Relaxed point defects in GaAl3N4 (Pm)

Each is one defect in a periodic cell, named by the atoms that it adds and removes. Nearby atoms may have rearranged, and its site needn't be the most stable one. Unless it was free, the lattice is the bulk crystal's, which may come from another functional.

Cu in place of one Al atom (Al23CuGa8N32, charge -2), relaxed in r2SCAN:
64
Lattice="-5.0348 6.2501 -5.4107 -5.0348 -6.2501 -5.4107 -5.0419 6.2501 5.4104" pbc="T T T"
Al -10.062 1.56 -8.124
N -8.245 -1.713 -8.034
N -8.24 1.71 -8.037
Al -7.564 1.564 -6.351
N -10.705 4.684 -6.374
Al -7.565 -1.563 -6.35
N -10.721 1.561 -6.348
Al -12.601 4.704 -6.319
Al -7.559 4.686 -6.34
Ga -10.068 0.001 -5.419
N -8.108 0.001 -5.408
Ga -10.069 3.128 -5.415
N -8.109 3.139 -5.398
Ga -15.087 6.251 -5.404
N -5.672 -3.118 -3.577
Al -7.567 0.002 -3.598
N -5.663 0 -3.572
Al -12.608 3.149 -3.594
N -10.698 3.122 -3.57
Al -7.56 3.129 -3.602
N -5.672 3.119 -3.578
Cu -12.529 6.23 -3.567
N -10.465 6.252 -3.579
Al -7.608 6.251 -3.605
N -5.694 6.252 -3.568
N -8.177 -1.571 -2.732
Al -5.033 -1.568 -2.721
N -3.136 -1.541 -2.73
N -3.136 1.543 -2.729
Al -10.075 1.567 -2.712
N -8.178 1.573 -2.732
Al -5.034 1.569 -2.721
Al -10.077 4.696 -2.722
N -8.16 4.667 -2.696
Al -5.032 4.692 -2.714
Al -10.076 7.807 -2.723
N -8.159 7.834 -2.695
N -10.722 1.573 -0.958
N -5.671 1.569 -0.964
N -10.721 10.929 -0.958
Al -7.567 1.549 -0.909
Al -2.525 1.567 -0.929
N -10.71 4.685 -0.949
Al -7.563 4.682 -0.913
N -5.687 4.69 -0.937
N -10.709 7.816 -0.949
Al -7.563 7.82 -0.913
N -8.164 0.002 -0.153
Ga -5.04 0.002 -0.001
N -3.056 0.001 -0.033
Ga -10.078 3.122 -0.003
N -8.116 3.128 -0.005
Ga -5.034 3.124 -0.004
N -3.075 3.112 0.014
Ga -10.085 6.251 -0.013
N -8.118 6.251 -0.008
Ga -10.079 9.379 -0.004
N -8.116 9.375 -0.005
Al -7.573 3.102 1.817
N -5.663 3.131 1.841
Al -2.525 3.123 1.811
Al -7.561 6.251 1.802
N -5.658 6.251 1.842
Al -5.039 4.686 2.699

Cu in place of one Al atom (Al23CuGa8N32, atomic moments summing to 1.6 μB), relaxed in r2SCAN:
64
Lattice="-5.0348 6.2501 -5.4107 -5.0348 -6.2501 -5.4107 -5.0419 6.2501 5.4104" pbc="T T T"
N -8.195 1.551 -8.255
N -8.172 -1.561 -8.129
Al -10.072 1.559 -8.143
N -10.701 1.562 -6.369
Cu -7.6 1.581 -6.374
N -10.707 4.681 -6.36
Al -7.549 -1.561 -6.341
Al -12.597 4.676 -6.333
Al -7.55 4.687 -6.332
N -8.125 -0.048 -5.36
Ga -5.041 -0.011 -5.397
Ga -10.075 3.12 -5.405
Ga -5.043 3.135 -5.394
N -8.124 3.181 -5.344
N -5.668 -3.121 -3.573
Al -7.552 0.006 -3.575
N -5.655 -0.001 -3.555
N -10.705 3.122 -3.56
Al -7.555 3.127 -3.569
N -5.656 3.124 -3.553
Al -12.599 6.242 -3.629
N -10.699 6.242 -3.575
Al -7.567 6.247 -3.602
N -5.671 6.241 -3.572
N -8.177 -1.569 -2.712
Al -5.037 -1.57 -2.71
N -3.136 -1.571 -2.714
Al -10.08 1.562 -2.708
N -8.179 1.563 -2.703
Al -5.036 1.561 -2.705
N -3.138 1.56 -2.707
Al -10.077 4.688 -2.713
N -8.178 4.697 -2.701
Al -5.038 4.692 -2.71
Al -10.093 7.81 -2.734
N -8.185 7.812 -2.711
N -10.711 4.691 -0.95
N -10.71 10.933 -0.95
N -10.712 1.562 -0.946
Al -7.565 1.56 -0.911
N -5.676 1.561 -0.946
Al -2.521 1.562 -0.915
Al -7.562 4.696 -0.916
N -5.672 4.691 -0.947
N -10.662 7.813 -0.943
Al -7.561 7.813 -0.918
N -8.115 -0.016 -0.027
Ga -5.039 -0.004 -0.006
N -3.078 0 -0.004
Ga -10.076 3.126 -0.003
N -8.115 3.135 -0.023
Ga -5.039 3.126 -0.006
N -3.077 3.128 -0.006
N -8.113 6.256 0.001
Ga -5.044 6.256 0.002
N -8.115 9.369 -0.002
Al -7.565 3.125 1.787
N -5.665 3.128 1.836
Al -2.532 3.125 1.807
Al -7.568 6.249 1.815
N -5.667 6.25 1.849
Al -7.569 9.371 1.812
Al -5.042 4.684 2.697
Ga -5.041 6.248 5.409

Cu in place of one Al atom (Al23CuGa8N32, charge +2, atomic moments summing to 1.6 μB), relaxed in r2SCAN:
64
Lattice="-5.0348 6.2501 -5.4107 -5.0348 -6.2501 -5.4107 -5.0419 6.2501 5.4104" pbc="T T T"
N -8.175 -1.565 -8.122
Al -10.083 1.562 -8.127
N -8.183 1.561 -8.125
N -10.709 1.562 -6.362
Al -7.561 -1.56 -6.33
Al -7.606 1.56 -6.334
Al -12.597 4.693 -6.321
N -10.707 4.695 -6.349
Al -7.561 4.683 -6.329
Ga -10.07 -0.001 -5.415
N -8.109 -0.001 -5.414
Ga -10.07 3.125 -5.414
N -8.109 3.123 -5.415
Al -7.562 -3.092 -3.617
N -5.667 -3.125 -3.563
Al -7.565 0.009 -3.603
N -5.661 0.005 -3.576
N -10.699 3.127 -3.575
Al -7.565 3.114 -3.603
N -5.661 3.119 -3.577
N -10.713 6.214 -3.579
Al -7.56 6.213 -3.616
N -5.665 6.249 -3.564
Al -12.644 6.251 -3.598
N -8.169 -1.555 -2.709
Al -5.034 -1.561 -2.717
N -3.141 -1.562 -2.71
Al -10.069 1.562 -2.712
N -8.175 1.562 -2.711
Al -5.026 1.562 -2.723
N -3.135 1.561 -2.71
Al -10.049 4.655 -2.692
N -8.168 4.678 -2.708
Al -5.033 4.686 -2.719
Cu -10.106 7.812 -2.722
N -8.129 7.811 -2.714
N -10.708 1.561 -0.948
Al -7.569 1.561 -0.915
N -5.675 1.562 -0.946
Al -2.516 1.561 -0.918
N -10.713 4.684 -0.945
Al -7.561 4.68 -0.909
N -5.672 4.678 -0.942
N -10.724 7.81 -0.926
Al -7.558 7.812 -0.875
N -10.714 10.938 -0.947
Ga -10.076 0.007 -0.002
N -8.117 0 -0.001
Ga -5.011 0.01 -0.033
N -3.074 -0.002 -0.005
Ga -10.076 3.116 -0.001
N -8.117 3.123 -0.002
Ga -5.011 3.116 -0.035
N -3.074 3.125 -0.006
Ga -10.053 6.215 0.002
N -8.113 6.246 -0.001
Ga -10.053 9.409 0
N -8.114 9.379 -0.001
Al -7.61 3.122 1.813
N -5.679 3.159 1.829
Al -7.567 6.248 1.816
N -5.664 6.248 1.834
Al -7.567 9.373 1.817
Al -5.015 4.72 2.716

Cu in place of one Al atom (Al23CuGa8N32, charge +4), loosely relaxed in r2SCAN:
64
Lattice="-5.0348 6.2501 -5.4107 -5.0348 -6.2501 -5.4107 -5.0419 6.2501 5.4104" pbc="T T T"
Al -10.101 1.564 -8.199
N -8.111 1.563 -8.155
N -8.226 -1.584 -8.097
Al -7.585 -1.544 -6.328
N -10.506 1.563 -6.33
Al -8.232 1.563 -6.292
Al -12.592 4.715 -6.331
N -10.732 4.705 -6.342
Al -7.585 4.67 -6.327
Ga -5.064 -3.156 -5.441
N -8.136 -0.018 -5.388
N -8.136 3.143 -5.387
N -8.134 6.249 -5.406
Ga -4.898 -0.244 -5.251
Ga -10.106 3.242 -5.318
Ga -4.899 3.369 -5.251
Al -7.52 -2.972 -3.686
Al -7.521 6.098 -3.685
N -5.671 -3.118 -3.567
Al -7.579 0.027 -3.59
N -5.674 0.011 -3.569
Al -7.579 3.098 -3.589
N -5.674 3.114 -3.57
N -10.822 6.09 -3.637
Al -12.701 6.157 -3.644
N -5.672 6.244 -3.567
N -10.71 3.122 -3.52
Cu -10.831 7.815 -2.887
N -8.185 -1.563 -2.702
Al -5.063 -1.556 -2.663
N -3.191 -1.54 -2.686
Al -10.073 1.562 -2.692
N -8.181 1.563 -2.7
Al -5.04 1.562 -2.689
N -3.156 1.563 -2.689
Al -10.079 4.676 -2.687
N -8.185 4.689 -2.702
Al -5.063 4.682 -2.664
N -8.119 7.812 -2.574
N -9.289 7.814 -2.125
N -10.752 1.562 -0.952
Al -7.588 1.563 -0.904
N -5.7 1.562 -0.941
Al -2.552 1.563 -0.904
N -10.73 4.726 -0.935
Al -7.556 4.66 -0.92
N -5.696 4.67 -0.932
N -10.73 10.9 -0.936
Al -7.361 7.813 -0.692
N -8.176 -0.01 -0.02
Ga -5.056 0.023 -0.009
Ga -0.029 0.031 -0.03
N -8.176 3.136 -0.02
Ga -5.056 3.102 -0.008
N -3.099 3.128 0.005
N -8.061 6.25 0.034
N -8.061 9.375 0.035
Ga -5.072 6.134 0.092
Al -7.666 3.219 1.767
N -5.787 3.287 1.772
Al -7.558 6.256 1.891
N -5.676 6.254 1.89
Al -7.558 9.369 1.891
Al -5.044 4.701 2.723

Cu in place of one Al atom (Al23CuGa8N32, charge -1, atomic moments summing to 0.9 μB), relaxed in r2SCAN:
64
Lattice="-5.0348 6.2501 -5.4107 -5.0348 -6.2501 -5.4107 -5.0419 6.2501 5.4104" pbc="T T T"
N -8.207 -1.679 -8.06
Al -10.057 1.571 -8.126
N -8.21 1.684 -8.059
N -10.719 1.561 -6.362
N -10.702 4.682 -6.381
Al -7.563 -1.57 -6.34
Al -7.564 1.572 -6.341
Al -12.593 4.688 -6.347
Al -7.56 4.69 -6.344
Ga -10.069 0 -5.426
N -8.108 0.001 -5.421
Ga -10.069 3.126 -5.423
N -8.109 3.141 -5.41
N -5.669 -3.122 -3.584
Al -7.567 0.002 -3.611
N -5.664 0 -3.58
N -10.701 3.121 -3.58
Al -7.562 3.134 -3.613
N -5.667 3.123 -3.584
Cu -12.581 6.242 -3.623
N -10.607 6.248 -3.596
Al -7.56 6.25 -3.614
N -5.651 6.251 -3.577
N -8.177 -1.573 -2.742
Al -5.035 -1.565 -2.73
N -3.137 -1.542 -2.731
N -3.138 1.545 -2.732
Al -10.077 1.565 -2.725
N -8.178 1.576 -2.74
Al -5.036 1.566 -2.73
Al -10.087 4.684 -2.727
N -8.175 4.689 -2.718
Al -5.024 4.682 -2.716
Al -10.087 7.816 -2.728
N -8.174 7.81 -2.718
N -10.717 1.568 -0.965
N -5.667 1.57 -0.97
N -10.71 4.687 -0.957
N -5.684 4.689 -0.952
N -10.71 7.814 -0.959
N -10.717 10.934 -0.965
Al -7.558 1.566 -0.936
Al -2.525 1.563 -0.934
Al -7.566 4.69 -0.924
Al -7.566 7.813 -0.924
N -8.127 0.003 -0.146
Ga -10.053 0.001 -0.017
Ga -5.042 0 -0.023
N -3.067 0.002 -0.019
Ga -10.076 3.122 -0.013
N -8.113 3.129 -0.017
Ga -5.034 3.125 -0.012
N -3.074 3.112 0.001
Ga -10.082 6.251 -0.016
N -8.118 6.251 -0.014
Ga -10.077 9.379 -0.013
N -8.114 9.375 -0.017
Al -7.573 3.121 1.805
N -5.666 3.129 1.83
Al -2.528 3.117 1.798
Al -7.561 6.251 1.795
N -5.659 6.25 1.832
Al -7.572 9.38 1.805
Al -5.041 4.686 2.686

Cu in place of one Al atom (Al23CuGa8N32, charge +1, atomic moments summing to 2.4 μB), relaxed in r2SCAN:
64
Lattice="-5.0348 6.2501 -5.4107 -5.0348 -6.2501 -5.4107 -5.0419 6.2501 5.4104" pbc="T T T"
N -8.19 1.562 -8.185
N -8.174 -1.568 -8.128
Al -10.104 1.562 -8.127
Al -7.543 -1.589 -6.351
N -10.71 1.562 -6.36
N -10.712 4.688 -6.362
Al -7.543 4.712 -6.351
Cu -7.568 1.561 -6.322
Al -12.6 4.688 -6.328
Ga -5.037 -6.245 -5.411
Ga -5.037 -3.132 -5.411
N -8.133 -0.051 -5.387
Ga -5.036 -0.032 -5.394
Ga -10.103 3.124 -5.413
N -8.133 3.175 -5.387
Ga -5.036 3.155 -5.394
N -5.664 -3.123 -3.569
Al -7.546 0.008 -3.57
N -5.656 0 -3.564
N -10.701 3.123 -3.568
Al -7.546 3.116 -3.57
N -5.656 3.123 -3.563
Al -12.584 6.22 -3.611
N -10.695 6.244 -3.571
Al -7.564 6.246 -3.602
N -5.663 6.246 -3.569
N -8.175 -1.558 -2.717
Al -5.04 -1.566 -2.712
N -3.139 -1.558 -2.717
Al -10.08 1.562 -2.711
N -8.178 1.562 -2.707
Al -5.034 1.562 -2.707
N -3.137 1.562 -2.711
Al -10.074 4.684 -2.717
N -8.176 4.683 -2.716
Al -5.04 4.69 -2.712
Al -10.08 7.812 -2.749
N -8.182 7.812 -2.711
N -10.708 4.683 -0.953
N -5.677 4.686 -0.951
N -10.708 10.941 -0.953
N -10.713 1.561 -0.95
Al -7.561 1.562 -0.908
N -5.675 1.562 -0.949
Al -2.52 1.561 -0.92
Al -7.565 4.686 -0.917
N -10.67 7.812 -0.945
Al -7.569 7.811 -0.92
N -8.117 -0.001 -0.002
Ga -5.041 -0.001 -0.007
N -3.079 -0.001 -0.001
N -8.117 3.125 -0.002
Ga -5.041 3.124 -0.006
N -3.079 3.125 -0.002
Ga -5.069 6.249 -0.002
N -8.118 6.253 -0.007
N -8.117 9.37 -0.008
N -5.661 3.13 1.84
Al -2.53 3.127 1.809
Al -7.55 3.153 1.799
Al -7.568 6.257 1.809
N -5.666 6.251 1.843
Al -7.568 9.367 1.808
Al -5.039 4.69 2.694

Cu in place of one Al atom (Al23CuGa8N32, charge +3, atomic moments summing to 0.7 μB), loosely relaxed in r2SCAN:
64
Lattice="-5.0348 6.2501 -5.4107 -5.0348 -6.2501 -5.4107 -5.0419 6.2501 5.4104" pbc="T T T"
Al -10.108 1.563 -8.209
N -8.134 1.563 -8.166
N -8.228 -1.59 -8.09
N -10.728 4.71 -6.353
Al -7.586 -1.554 -6.315
N -10.499 1.563 -6.335
Al -8.236 1.564 -6.306
Al -12.59 4.717 -6.331
Al -7.585 4.679 -6.315
Ga -5.072 -3.147 -5.428
N -8.137 -0.015 -5.394
N -8.137 3.141 -5.393
N -8.13 6.25 -5.387
Ga -10.114 3.238 -5.324
N -5.68 -3.113 -3.567
Al -7.557 -3.036 -3.623
Al -7.576 0.022 -3.596
N -5.668 0.02 -3.593
Al -7.576 3.104 -3.595
N -5.668 3.105 -3.593
N -10.822 6.068 -3.628
Al -12.692 6.152 -3.635
Al -7.558 6.162 -3.623
N -5.68 6.239 -3.567
N -10.704 3.112 -3.518
Cu -10.817 7.814 -2.966
N -8.184 -1.551 -2.7
Al -5.067 -1.552 -2.681
N -3.193 -1.534 -2.679
Al -10.068 1.562 -2.69
N -8.174 1.563 -2.7
Al -5.041 1.562 -2.692
N -3.155 1.563 -2.684
Al -10.079 4.671 -2.689
N -8.184 4.677 -2.699
Al -5.068 4.678 -2.681
N -8.085 7.813 -2.591
N -9.309 7.814 -2.05
N -10.749 1.562 -0.947
Al -7.589 1.563 -0.899
N -5.7 1.562 -0.939
Al -2.553 1.563 -0.891
N -10.731 4.726 -0.935
Al -7.554 4.658 -0.92
N -5.693 4.665 -0.942
N -10.731 10.899 -0.935
Al -7.378 7.813 -0.757
N -8.176 -0.011 -0.015
Ga -5.054 0.019 0.007
Ga -0.037 0.022 -0.017
N -8.176 3.137 -0.015
Ga -5.054 3.106 0.007
N -3.096 3.125 0.024
N -8.041 6.249 0.038
N -8.04 9.377 0.039
Ga -9.93 6.041 0.117
Ga -5.08 6.138 0.086
Ga -9.93 9.584 0.117
Al -7.658 3.224 1.775
N -5.788 3.309 1.782
Al -7.553 6.259 1.89
N -5.67 6.264 1.892
Al -7.552 9.367 1.89
Al -5.044 4.706 2.721

Si in place of one N atom (Al24Ga8N31Si, charge -1), loosely relaxed in r2SCAN:
64
Lattice="-5.0348 6.2501 -5.4107 -5.0348 -6.2501 -5.4107 -5.0419 6.2501 5.4104" pbc="T T T"
N -8.171 -1.638 -8.212
N -8.17 1.637 -8.212
Al -10.079 1.572 -8.115
Al -7.455 -1.789 -6.465
Al -7.455 1.789 -6.465
N -10.831 1.611 -6.407
Al -12.577 4.658 -6.253
N -10.699 4.682 -6.335
Al -7.539 4.739 -6.331
Si -8.134 -0.001 -5.397
Ga -5.179 0 -5.419
Ga -10.055 3.083 -5.436
N -8.099 3.226 -5.431
Ga -15.079 6.25 -5.404
Ga -10.068 6.249 -5.407
N -13.123 6.25 -5.386
Al -7.561 -3.101 -3.615
N -5.666 -3.111 -3.571
N -10.675 3.094 -3.587
Al -7.56 3.101 -3.615
N -5.666 3.11 -3.571
Al -12.602 6.25 -3.561
N -10.7 6.25 -3.561
Al -7.541 6.25 -3.619
N -5.636 6.25 -3.565
N -5.56 0 -3.479
Al -7.455 0 -3.312
Al -10.045 4.671 -2.764
N -8.173 4.691 -2.767
Al -10.046 7.828 -2.764
N -8.174 7.808 -2.766
Al -5.014 -1.589 -2.68
N -3.135 -1.574 -2.698
Al -10.071 1.536 -2.708
Al -5.014 1.589 -2.68
N -3.135 1.574 -2.698
Al -5.044 4.677 -2.705
N -8.171 -1.605 -2.593
N -8.17 1.605 -2.593
N -10.615 4.612 -1.003
N -5.796 4.639 -0.996
Al -7.654 4.683 -0.951
Al -7.654 7.816 -0.95
N -10.616 7.887 -1.003
N -10.702 1.545 -0.937
Al -2.504 1.51 -0.92
N -5.664 1.567 -0.924
N -10.702 10.955 -0.937
Al -7.542 1.592 -0.842
N -3.074 0 -0.004
N -3.064 3.024 -0.02
Ga -10.055 3.092 0.015
N -8.121 3.145 0.011
Ga -5.02 3.166 -0.025
N -8.181 6.25 -0.015
Ga -5.289 6.25 -0.008
Ga -10.055 9.407 0.015
N -8.12 9.355 0.01
Al -7.54 3.176 1.771
N -5.64 3.155 1.823
Al -7.651 6.25 1.811
Al -7.54 9.324 1.77
N -5.784 6.25 1.907
Al -5.036 4.713 2.702

Si in place of one N atom (Al24Ga8N31Si, charge +1, atomic moments summing to 1.1 μB), loosely relaxed in r2SCAN:
64
Lattice="-5.0348 6.2501 -5.4107 -5.0348 -6.2501 -5.4107 -5.0419 6.2501 5.4104" pbc="T T T"
N -8.301 -1.645 -8.072
Al -10.165 1.615 -8.072
N -8.287 1.622 -8.08
N -10.695 4.665 -6.423
Al -7.525 4.653 -6.363
Al -7.57 -1.575 -6.33
N -10.714 1.563 -6.31
Al -7.566 1.564 -6.334
Al -12.585 4.697 -6.333
Ga -5.009 -3.167 -5.37
Ga -10.054 -0.003 -5.409
N -8.094 -0.004 -5.425
Ga -10.062 3.143 -5.413
N -8.11 3.131 -5.417
Ga -5.01 3.159 -5.377
Si -10.863 6.243 -3.67
Al -7.541 -3.094 -3.623
N -5.674 -3.118 -3.579
Al -7.544 -0.004 -3.614
N -5.65 -0.003 -3.586
N -10.698 3.078 -3.566
Al -7.549 3.087 -3.625
N -5.682 3.109 -3.588
Al -13.178 6.233 -3.559
Al -7.564 6.246 -3.612
N -5.598 6.244 -3.557
Al -5.025 -1.569 -2.759
Al -5.026 1.566 -2.766
N -8.173 -1.558 -2.723
N -3.132 -1.568 -2.73
Al -10.064 1.516 -2.728
N -8.176 1.549 -2.724
N -3.132 1.556 -2.73
Al -5.137 4.621 -2.66
N -8.108 4.656 -2.689
N -8.094 7.838 -2.688
Al -9.929 8.076 -2.557
Al -9.948 4.416 -2.543
N -10.694 1.585 -0.975
N -5.664 1.594 -1.026
Al -2.489 1.59 -0.952
N -10.696 10.908 -0.977
Al -7.552 1.547 -0.924
N -10.711 4.643 -0.891
Al -7.541 4.681 -0.865
N -5.686 4.684 -0.899
N -10.706 7.844 -0.907
Al -7.536 7.813 -0.864
Ga -4.866 0.013 -0.248
N -2.937 -0.003 -0.061
Ga -0.086 -0.005 -0.062
N -8.19 -0.004 -0.035
N -8.099 3.102 0.004
Ga -5.029 3.105 -0.005
N -3.076 3.109 -0.002
Ga -10.075 6.247 -0.011
N -8.123 6.247 -0.003
N -8.099 9.391 0.004
Al -7.571 3.108 1.817
N -5.661 3.163 1.843
Al -7.564 6.245 1.804
N -5.667 6.245 1.832
Al -7.574 9.38 1.818
Al -5.028 4.724 2.682

Si in place of one N atom (Al24Ga8N31Si, charge +3), loosely relaxed in r2SCAN:
64
Lattice="-5.0348 6.2501 -5.4107 -5.0348 -6.2501 -5.4107 -5.0419 6.2501 5.4104" pbc="T T T"
Al -8.417 -0.028 -8.868
N -8.237 1.603 -8.072
N -8.304 -1.663 -8.035
Al -10.133 1.695 -8.025
Al -12.665 4.622 -6.359
Al -7.57 -1.554 -6.3
Al -7.554 1.546 -6.317
N -10.739 1.588 -6.307
Al -7.524 4.648 -6.336
N -10.723 4.785 -6.121
Ga -10.075 0.021 -5.39
N -8.114 0.004 -5.398
Ga -5.037 -0.019 -5.405
N -8.101 3.119 -5.411
Ga -4.994 -3.092 -5.34
Ga -10.035 3.079 -5.346
N -12.869 6.236 -5.264
Si -11.252 5.662 -4.511
Al -7.545 -3.102 -3.603
Al -7.541 0.004 -3.596
N -5.651 0.005 -3.555
Al -7.579 3.091 -3.606
N -5.703 3.106 -3.639
Al -7.498 6.241 -3.559
N -5.668 -3.047 -3.501
N -10.683 2.989 -3.533
N -5.461 6.252 -3.526
Al -5.004 1.592 -2.803
N -8.17 -1.56 -2.704
N -3.146 -1.561 -2.673
Al -10.018 1.482 -2.695
N -8.144 1.537 -2.675
N -3.11 1.557 -2.708
N -8.189 4.694 -2.718
N -8.126 7.8 -2.71
Al -9.991 7.925 -2.706
Al -5.03 -1.493 -2.64
Al -10.083 4.492 -2.642
Al -5.14 4.542 -2.631
N -5.618 1.748 -1.082
Al -2.392 1.664 -0.973
N -10.706 7.764 -1.012
N -10.666 10.903 -0.966
N -10.603 1.601 -0.923
Al -7.49 1.614 -0.907
N -10.725 4.672 -0.932
Al -7.595 4.703 -0.873
N -5.733 4.738 -0.911
Al -7.573 7.796 -0.865
Ga -4.616 0.476 -0.145
Ga -0.231 -0.012 -0.043
N -2.795 0.05 -0.023
N -8.102 3.126 0.028
N -3.057 3.125 0.018
Ga -5.024 3.224 0
N -8.137 6.25 0.025
Ga -10.077 9.337 -0.021
N -8.128 9.368 0.012
Al -7.575 3.124 1.833
N -5.666 3.124 1.834
Al -7.557 6.242 1.825
Al -7.561 9.363 1.824
N -5.661 6.219 1.858
Al -5.032 4.685 2.676

Si in place of one N atom (Al24Ga8N31Si, atomic moments summing to 0.5 μB), relaxed in r2SCAN:
64
Lattice="-5.0348 6.2501 -5.4107 -5.0348 -6.2501 -5.4107 -5.0419 6.2501 5.4104" pbc="T T T"
N -8.173 -1.62 -8.222
N -8.172 1.62 -8.224
Al -10.084 1.569 -8.123
Al -7.421 -1.78 -6.532
Al -7.42 1.779 -6.533
N -10.817 1.606 -6.404
Al -12.581 4.654 -6.256
N -10.699 4.68 -6.333
Al -7.544 4.719 -6.323
Si -8.178 0.002 -5.354
Ga -5.129 0 -5.402
Ga -10.069 3.086 -5.429
N -8.099 3.146 -5.434
Ga -15.089 6.25 -5.409
N -13.131 6.25 -5.406
Ga -10.07 6.25 -5.409
Al -7.556 -3.1 -3.605
N -5.665 -3.111 -3.569
N -10.679 3.101 -3.58
Al -7.556 3.099 -3.605
N -5.665 3.11 -3.569
N -10.7 6.25 -3.566
Al -7.537 6.25 -3.619
N -5.638 6.25 -3.569
Al -12.599 6.25 -3.598
N -5.555 0 -3.478
Al -7.435 -0.002 -3.263
Al -10.039 4.679 -2.768
N -8.169 4.69 -2.767
Al -10.038 7.821 -2.768
N -8.168 7.81 -2.767
Al -5.011 -1.594 -2.676
N -3.135 -1.584 -2.689
Al -10.079 1.541 -2.701
Al -5.011 1.593 -2.675
N -3.135 1.583 -2.689
Al -5.05 4.68 -2.713
N -8.174 -1.605 -2.603
N -8.174 1.603 -2.604
N -10.618 4.637 -0.996
N -5.783 4.643 -0.994
Al -7.646 4.682 -0.952
Al -7.645 7.817 -0.952
N -10.617 7.863 -0.996
Al -2.509 1.53 -0.912
N -10.71 1.557 -0.932
N -5.665 1.57 -0.922
N -10.709 10.943 -0.932
Al -7.546 1.596 -0.846
N -3.076 0 -0.004
Ga -10.057 3.099 0.019
N -8.123 3.149 0.005
N -3.065 3.103 -0.023
Ga -5.034 3.164 -0.018
N -8.159 6.25 -0.007
Ga -5.345 6.249 0.005
Ga -10.056 9.401 0.019
N -8.122 9.351 0.006
N -5.644 3.149 1.83
Al -7.544 3.177 1.763
Al -7.652 6.25 1.832
Al -7.544 9.323 1.764
N -5.786 6.249 1.918
Al -5.044 4.709 2.71

Si in place of one N atom (Al24Ga8N31Si, charge +2, atomic moments summing to 0.5 μB), loosely relaxed in r2SCAN:
64
Lattice="-5.0348 6.2501 -5.4107 -5.0348 -6.2501 -5.4107 -5.0419 6.2501 5.4104" pbc="T T T"
Al -8.469 0 -8.886
N -8.297 -1.645 -8.053
N -8.298 1.645 -8.053
Al -10.175 1.708 -8.032
N -10.603 4.632 -6.47
Al -7.53 4.605 -6.383
Al -7.558 -1.555 -6.313
N -10.75 1.564 -6.307
Al -7.558 1.556 -6.313
Al -12.478 4.675 -6.312
Ga -10.068 0.001 -5.407
N -8.107 0.001 -5.407
Ga -10.049 3.124 -5.411
N -8.103 3.117 -5.401
N -12.673 6.251 -5.156
Si -11.156 6.25 -3.99
Al -7.568 -3.089 -3.605
N -5.693 -3.106 -3.612
Al -7.534 0.001 -3.598
N -5.644 0.001 -3.599
Al -12.593 3.135 -3.599
N -10.686 3.085 -3.572
Al -7.567 3.091 -3.605
N -5.693 3.108 -3.612
Al -7.568 6.251 -3.567
N -5.486 6.251 -3.534
Al -5.003 -1.565 -2.804
Al -5.004 1.567 -2.804
N -3.112 -1.562 -2.742
N -8.148 -1.537 -2.668
Al -10.036 1.532 -2.724
N -8.148 1.54 -2.668
N -3.112 1.563 -2.743
N -8.161 4.689 -2.706
N -8.161 7.813 -2.706
Al -10.043 4.536 -2.634
Al -5.141 4.544 -2.621
Al -10.044 7.965 -2.634
N -5.568 1.621 -1.058
N -10.679 1.605 -0.977
Al -2.496 1.647 -0.973
N -10.678 10.898 -0.977
Al -7.444 1.578 -0.901
N -10.707 4.666 -0.928
Al -7.575 4.688 -0.87
N -5.715 4.688 -0.896
N -10.707 7.835 -0.928
Al -7.575 7.814 -0.871
Ga -4.767 0.001 -0.304
Ga -0.451 0.001 -0.056
N -2.816 0.001 -0.043
Ga -10.038 3.114 0.011
N -8.09 3.096 0.006
Ga -5.014 3.128 0
N -3.068 3.136 0.01
Ga -10.078 6.251 -0.019
N -8.13 6.251 0.002
Ga -10.038 9.387 0.01
N -8.091 9.406 0.005
Al -7.558 3.116 1.813
N -5.652 3.167 1.839
Al -7.537 6.251 1.798
N -5.643 6.251 1.844
Al -5.001 4.72 2.686

Co in place of one Al atom (Al23CoGa8N32, atomic moments summing to 3.6 μB), relaxed in r2SCAN:
64
Lattice="-5.0348 6.2501 -5.4107 -5.0348 -6.2501 -5.4107 -5.0419 6.2501 5.4104" pbc="T T T"
N -8.201 -1.597 -8.083
Al -10.091 1.566 -8.124
N -8.2 1.598 -8.083
N -10.712 1.563 -6.356
N -10.702 4.685 -6.366
Al -7.551 -1.565 -6.312
Al -7.55 1.567 -6.311
Al -12.588 4.671 -6.34
Al -7.552 4.686 -6.331
N -8.109 0.001 -5.412
Ga -10.07 3.125 -5.413
N -8.109 3.133 -5.409
N -5.665 -3.122 -3.573
Al -7.561 0.001 -3.601
N -5.66 0 -3.571
N -10.703 3.124 -3.57
Al -7.564 3.13 -3.602
N -5.666 3.122 -3.574
Co -12.605 6.251 -3.609
N -10.647 6.252 -3.59
Al -7.567 6.251 -3.603
N -5.662 6.251 -3.571
N -8.177 -1.565 -2.722
Al -5.038 -1.563 -2.72
N -3.136 -1.56 -2.715
Al -10.077 1.563 -2.717
N -8.177 1.566 -2.721
Al -5.038 1.564 -2.72
N -3.137 1.561 -2.715
Al -10.08 4.682 -2.718
N -8.176 4.689 -2.711
Al -5.057 4.685 -2.713
Al -10.079 7.82 -2.718
N -8.176 7.812 -2.711
N -10.706 1.564 -0.952
N -5.667 1.566 -0.956
N -10.707 4.689 -0.953
N -10.707 7.812 -0.953
N -10.706 10.937 -0.952
Al -7.553 1.58 -0.929
Al -2.517 1.565 -0.92
Al -7.564 4.69 -0.915
N -5.678 4.688 -0.945
Al -7.563 7.811 -0.915
N -8.108 0 -0.066
Ga -10.074 0.001 -0.002
Ga -5.024 0.001 -0.025
N -3.062 0.001 -0.008
Ga -10.075 3.126 -0.003
N -8.112 3.127 -0.002
Ga -5.036 3.126 -0.002
N -3.074 3.119 0.001
Ga -10.074 6.251 -0.005
N -8.113 6.251 -0.002
Ga -5.038 6.25 -0.002
Ga -10.075 9.375 -0.003
N -8.112 9.374 -0.002
Al -7.567 3.123 1.809
N -5.668 3.128 1.841
Al -2.529 3.122 1.809
Al -7.564 6.251 1.808
N -5.663 6.251 1.842
Al -7.567 9.379 1.809
Al -5.042 4.689 2.694
